Relaxed crystal structures

Ra3SnO (Imma), relaxed in HSE06:
{"group": "Imma", "cell": {"a": 7.968, "b": 11.264, "c": 7.997}, "sites": [["Ra", "4e", 0, 0.25, 0.0415], ["Ra", "8g", 0.25, 0.521, 0.25], ["Sn", "4e", 0, 0.25, 0.5014], ["O", "4a", 0, 0, 0]]}

Ca3SnO (P63/mmc), relaxed in HSE06:
{"group": "P6_3/mmc", "cell": {"a": 6.857, "c": 5.724}, "sites": [["Ca", "6h", 0.1589, 0.3178, 0.25], ["Sn", "2d", "1/3", "2/3", 0.75], ["O", "2a", 0, 0, 0]]}

Sr3SnO (P63/mmc), relaxed in HSE06:
{"group": "P6_3/mmc", "cell": {"a": 7.29, "c": 6.086}, "sites": [["Sr", "6h", 0.1604, 0.3208, 0.25], ["Sn", "2d", "1/3", "2/3", 0.75], ["O", "2a", 0, 0, 0]]}

Ca3PbO (P63/mmc), relaxed in HSE06:
{"group": "P6_3/mmc", "cell": {"a": 6.896, "c": 5.758}, "sites": [["Ca", "6h", 0.1581, 0.3162, 0.25], ["Pb", "2d", "1/3", "2/3", 0.75], ["O", "2a", 0, 0, 0]]}

Sr3GeO (P63/mmc), relaxed in HSE06:
{"group": "P6_3/mmc", "cell": {"a": 7.109, "c": 5.955}, "sites": [["Sr", "6h", 0.1637, 0.3274, 0.25], ["Ge", "2d", "1/3", "2/3", 0.75], ["O", "2a", 0, 0, 0]]}

Ra3SnO (P63/mmc), relaxed in HSE06:
{"group": "P6_3/mmc", "cell": {"a": 7.956, "c": 6.614}, "sites": [["Ra", "6h", 0.1634, 0.3268, 0.25], ["Sn", "2d", "1/3", "2/3", 0.75], ["O", "2a", 0, 0, 0]]}

Ca3SnO (R-3m), relaxed in HSE06:
{"group": "R-3m", "cell": {"a": 6.858, "c": 25.399}, "sites": [["Ca", "9e", 0.5, 0, 0], ["Ca", "18h", 0.1594, 0.8406, 0.5562], ["Sn", "3a", 0, 0, 0], ["Sn", "6c", 0, 0, 0.2199], ["O", "3b", 0, 0, 0.5], ["O", "6c", 0, 0, 0.3842]]}

Ca3SnO (P63/mmc), relaxed in HSE06:
{"group": "P6_3/mmc", "cell": {"a": 6.849, "c": 11.255}, "sites": [["Ca", "6g", 0.5, 0, 0], ["Ca", "6h", 0.174, 0.348, 0.75], ["Sn", "2a", 0, 0, 0], ["Sn", "2c", "1/3", "2/3", 0.25], ["O", "4f", "1/3", "2/3", 0.618]]}

Ca3SnO (P63/mmc), relaxed in HSE06:
{"group": "P6_3/mmc", "cell": {"a": 6.857, "c": 22.655}, "sites": [["Ca", "6g", 0.5, 0, 0], ["Ca", "12k", 0.1742, 0.3484, 0.6239], ["Ca", "6h", 0.4927, 0.9854, 0.75], ["Sn", "2a", 0, 0, 0], ["Sn", "2b", 0, 0, 0.25], ["Sn", "4f", "1/3", "2/3", 0.1269], ["O", "4f", "1/3", "2/3", 0.5571], ["O", "4f", "1/3", "2/3", 0.6861]]}

Ca3GeO (R-3m), relaxed in HSE06:
{"group": "R-3m", "cell": {"a": 6.678, "c": 24.808}, "sites": [["Ca", "9e", 0.5, 0, 0], ["Ca", "18h", 0.1632, 0.8368, 0.5559], ["Ge", "3a", 0, 0, 0], ["Ge", "6c", 0, 0, 0.2199], ["O", "3b", 0, 0, 0.5], ["O", "6c", 0, 0, 0.3846]]}

Ca3SiO (R-3m), relaxed in HSE06:
{"group": "R-3m", "cell": {"a": 6.655, "c": 24.718}, "sites": [["Ca", "9e", 0.5, 0, 0], ["Ca", "18h", 0.1637, 0.8363, 0.5559], ["Si", "3a", 0, 0, 0], ["Si", "6c", 0, 0, 0.2199], ["O", "3b", 0, 0, 0.5], ["O", "6c", 0, 0, 0.3847]]}
